Relaxed point defects in AgZn (Pm-3m)

Each is one defect in a periodic cell, named by the atoms that it adds and removes. Nearby atoms may have rearranged, and its site needn't be the most stable one. Unless it was free, the lattice is the bulk crystal's, which may come from another functional.

One Ag vacancy (Ag26Zn27), relaxed in r2SCAN:
53
Lattice="9.4219 0 0 0 9.4219 0 0 0 9.4219" pbc="T T T"
Ag 3.231 0 0
Ag 6.191 0 0
Ag 3.075 3.075 0
Ag 6.347 3.075 0
Ag 0 3.231 0
Ag 0 6.191 0
Ag 3.075 6.347 0
Ag 6.347 6.347 0
Zn 1.407 1.407 1.407
Zn 8.015 1.407 1.407
Zn 1.407 8.015 1.407
Zn 8.015 8.015 1.407
Zn 4.711 4.711 1.489
Zn 4.711 1.606 1.606
Zn 1.606 4.711 1.606
Zn 7.815 4.711 1.606
Zn 4.711 7.815 1.606
Ag 3.075 0 3.075
Ag 6.347 0 3.075
Ag 0 3.075 3.075
Ag 3.139 3.139 3.139
Ag 6.283 3.139 3.139
Ag 0 6.347 3.075
Ag 3.139 6.283 3.139
Ag 6.283 6.283 3.139
Ag 0 0 3.231
Zn 4.711 1.489 4.711
Zn 1.606 1.606 4.711
Zn 7.815 1.606 4.711
Zn 1.489 4.711 4.711
Zn 4.711 4.711 4.711
Zn 7.933 4.711 4.711
Zn 1.606 7.815 4.711
Zn 7.815 7.815 4.711
Zn 4.711 7.933 4.711
Ag 0 0 6.191
Ag 3.075 0 6.347
Ag 6.347 0 6.347
Ag 0 3.075 6.347
Ag 3.139 3.139 6.283
Ag 6.283 3.139 6.283
Ag 0 6.347 6.347
Ag 3.139 6.283 6.283
Ag 6.283 6.283 6.283
Zn 4.711 1.606 7.815
Zn 1.606 4.711 7.815
Zn 7.815 4.711 7.815
Zn 4.711 7.815 7.815
Zn 4.711 4.711 7.933
Zn 1.407 1.407 8.015
Zn 8.015 1.407 8.015
Zn 1.407 8.015 8.015
Zn 8.015 8.015 8.015

One Zn vacancy (Ag27Zn26), relaxed in r2SCAN:
53
Lattice="9.4219 0 0 0 9.4219 0 0 0 9.4219" pbc="T T T"
Ag 6.281 6.281 0.028
Ag 0.076 0.076 0.076
Ag 3.064 0.076 0.076
Ag 0.076 3.064 0.076
Ag 3.064 3.064 0.076
Zn 4.765 1.57 1.57
Zn 7.797 1.57 1.57
Zn 4.673 4.673 1.57
Zn 7.89 4.673 1.57
Zn 1.57 4.765 1.57
Zn 1.57 7.797 1.57
Zn 4.673 7.89 1.57
Zn 7.89 7.89 1.57
Ag 0.076 0.076 3.064
Ag 3.064 0.076 3.064
Ag 0.076 3.064 3.064
Ag 3.064 3.064 3.064
Ag 6.281 6.281 3.113
Ag 6.281 3.163 3.163
Ag 3.163 6.281 3.163
Ag 9.399 6.281 3.163
Ag 6.281 9.399 3.163
Zn 4.673 1.57 4.673
Zn 7.89 1.57 4.673
Zn 1.57 4.673 4.673
Zn 4.706 4.706 4.706
Zn 7.857 4.706 4.706
Zn 1.57 7.89 4.673
Zn 4.706 7.857 4.706
Zn 7.857 7.857 4.706
Zn 1.57 1.57 4.765
Ag 6.281 0.028 6.281
Ag 6.281 3.113 6.281
Ag 3.163 3.163 6.281
Ag 9.399 3.163 6.281
Ag 0.028 6.281 6.281
Ag 3.113 6.281 6.281
Ag 6.281 6.281 6.281
Ag 3.163 9.399 6.281
Ag 9.399 9.399 6.281
Zn 1.57 1.57 7.797
Zn 4.673 1.57 7.89
Zn 7.89 1.57 7.89
Zn 1.57 4.673 7.89
Zn 4.706 4.706 7.857
Zn 7.857 4.706 7.857
Zn 1.57 7.89 7.89
Zn 4.706 7.857 7.857
Zn 7.857 7.857 7.857
Ag 6.281 3.163 9.399
Ag 3.163 6.281 9.399
Ag 9.399 6.281 9.399
Ag 6.281 9.399 9.399
